Relaxed structures: I4/mmm Hf3Te2(001) on Fm-3m Cu(111)

5 cells of Hf3Te2(001) on 12 of Cu(111), with [1-10] along [10-1]; the film is strained by +0.8% and −3.0% in the plane and +1.0% along its normal. The learned potential PET-MAD placed the film on the substrate, for up to three pairs of terminations. DFT then relaxed up to 6 Å on each side of the interface, with the rest of the substrate held and the rest of the film rigid, and the same atoms of each slab alone.

The interface (72 Cu, 30 Hf and 20 Te atoms), relaxed in r2SCAN+rVV10:
122
Lattice="5.0479 0 0 -2.5239 13.1148 0 0 0 40.96" pbc="T T F"
Cu 1.262 0.724 6.538
Cu 3.787 0.724 6.538
Cu 0.001 2.909 6.538
Cu 2.524 2.909 6.538
Cu 1.262 5.095 6.538
Cu 3.787 5.095 6.538
Cu 0.001 7.281 6.538
Cu 2.524 7.281 6.538
Cu -1.261 9.467 6.538
Cu 1.262 9.467 6.538
Cu 0.001 11.653 6.538
Cu 2.524 11.653 6.538
Cu 0 1.452 8.566
Cu 2.524 1.452 8.566
Cu 1.262 3.638 8.566
Cu 3.786 3.638 8.566
Cu 0 5.823 8.566
Cu 2.524 5.823 8.566
Cu -1.262 8.009 8.566
Cu 1.262 8.009 8.566
Cu 0 10.195 8.566
Cu 2.524 10.195 8.566
Cu -1.262 12.381 8.566
Cu 1.262 12.381 8.566
Cu 0.005 0.002 10.598
Cu 2.529 0.002 10.598
Cu 1.267 2.188 10.598
Cu 3.791 2.188 10.598
Cu 0.005 4.374 10.598
Cu 2.529 4.374 10.598
Cu -1.257 6.559 10.598
Cu 1.267 6.559 10.598
Cu 0.005 8.745 10.598
Cu 2.529 8.745 10.598
Cu -1.257 10.931 10.598
Cu 1.267 10.931 10.598
Cu 1.266 0.731 12.646
Cu 3.793 0.731 12.646
Cu 0.005 2.916 12.64
Cu 2.529 2.92 12.645
Cu 0.006 7.292 12.643
Cu 0.006 11.661 12.64
Cu 2.529 11.654 12.646
Cu 1.268 5.107 12.651
Cu 3.79 5.107 12.65
Cu 2.529 7.288 12.655
Cu -1.259 9.475 12.65
Cu 1.27 9.475 12.65
Cu 0.006 1.446 14.697
Cu 2.529 1.445 14.683
Cu 1.266 3.631 14.684
Cu 3.791 3.631 14.684
Cu 0.004 5.826 14.696
Cu 2.529 5.821 14.71
Cu -1.254 8.003 14.697
Cu 1.264 8.002 14.697
Cu 0.005 10.185 14.688
Cu 2.529 10.185 14.714
Cu -1.255 12.366 14.682
Cu 1.266 12.366 14.683
Cu 1.266 2.169 16.723
Cu 3.796 2.17 16.722
Cu 0.006 4.354 16.691
Cu 2.531 4.362 16.71
Cu 0.007 8.714 16.723
Cu 2.53 8.734 16.724
Cu -1.257 10.906 16.736
Cu 1.269 10.908 16.737
Cu -2.517 13.093 16.683
Cu 0.007 13.092 16.687
Cu -1.257 6.543 16.752
Cu 1.268 6.543 16.754
Te 2.567 2.37 19.196
Te 0.05 4.988 19.24
Te 2.571 7.608 19.202
Te 0.044 10.231 19.183
Te -2.474 12.86 19.264
Hf 0.047 7.612 20.542
Hf 2.569 10.233 20.543
Hf 0.044 2.367 20.566
Hf 2.573 4.991 20.563
Hf 0.049 12.857 20.58
Hf 2.569 2.37 22.302
Hf 0.048 4.99 22.303
Hf 2.571 7.62 22.295
Hf 0.046 10.227 22.295
Hf 2.572 12.857 22.308
Hf 0.047 2.367 24.024
Hf 2.571 4.99 24.024
Hf 0.047 7.613 24.024
Hf 2.571 10.235 24.024
Hf 0.047 12.858 24.024
Te 2.569 2.365 25.356
Te 0.045 4.988 25.356
Te 2.569 7.611 25.356
Te 0.045 10.234 25.356
Te 2.569 12.857 25.356
Te 0.046 2.365 28.462
Te 2.57 4.988 28.462
Te 0.046 7.611 28.462
Te 2.57 10.234 28.462
Te 0.046 12.857 28.462
Hf 2.572 2.366 29.796
Hf 0.048 4.989 29.796
Hf 2.572 7.612 29.796
Hf 0.048 10.235 29.796
Hf 2.572 12.858 29.796
Hf 0.047 2.364 31.508
Hf 2.571 4.987 31.508
Hf 0.047 7.61 31.508
Hf 2.571 10.233 31.508
Hf 0.047 12.856 31.508
Hf 2.571 2.365 33.203
Hf 0.047 4.988 33.203
Hf 2.571 7.611 33.203
Hf 0.047 10.233 33.203
Hf 2.571 12.856 33.203
Te 0.047 2.363 34.541
Te 2.571 4.986 34.541
Te 0.047 7.609 34.541
Te 2.571 10.232 34.541
Te 0.047 12.855 34.541

The strained slab of I4/mmm Hf3Te2(001) alone (30 Hf and 20 Te atoms), relaxed in r2SCAN+rVV10:
50
Lattice="5.0479 0 0 -2.5239 13.1148 0 0 0 28.8" pbc="T T F"
Te 2.572 2.377 6.719
Te 0.048 5 6.719
Te 2.572 7.623 6.719
Te 0.048 10.246 6.719
Te -2.476 12.869 6.719
Hf 0.048 2.377 8.063
Hf 2.572 5 8.063
Hf 0.048 7.623 8.063
Hf 2.572 10.246 8.063
Hf 0.048 12.869 8.063
Hf 2.571 2.378 9.78
Hf 0.049 5 9.78
Hf 2.572 7.622 9.78
Hf 0.048 10.247 9.78
Hf -2.475 12.868 9.78
Hf 0.048 2.378 11.515
Hf 2.572 5.001 11.515
Hf 0.048 7.624 11.515
Hf 2.572 10.246 11.515
Hf 0.048 12.87 11.515
Te 2.57 2.376 12.847
Te 0.046 4.999 12.847
Te 2.57 7.622 12.847
Te 0.046 10.245 12.847
Te 2.57 12.868 12.847
Te 0.048 2.377 15.953
Te 2.572 4.999 15.953
Te 0.048 7.622 15.953
Te 2.572 10.245 15.953
Te 0.048 12.868 15.953
Hf 2.574 2.377 17.287
Hf 0.05 5 17.287
Hf 2.574 7.623 17.287
Hf 0.05 10.246 17.287
Hf -2.474 12.869 17.287
Hf 0.049 2.375 18.999
Hf 2.573 4.998 18.999
Hf 0.049 7.621 18.999
Hf 2.573 10.244 18.999
Hf 0.049 12.867 18.999
Hf 2.572 2.376 20.693
Hf 0.049 4.999 20.693
Hf 2.572 7.622 20.693
Hf 0.049 10.244 20.693
Hf -2.475 12.867 20.693
Te 0.048 2.374 22.032
Te 2.572 4.997 22.032
Te 0.048 7.62 22.032
Te 2.572 10.243 22.032
Te 0.048 12.866 22.032
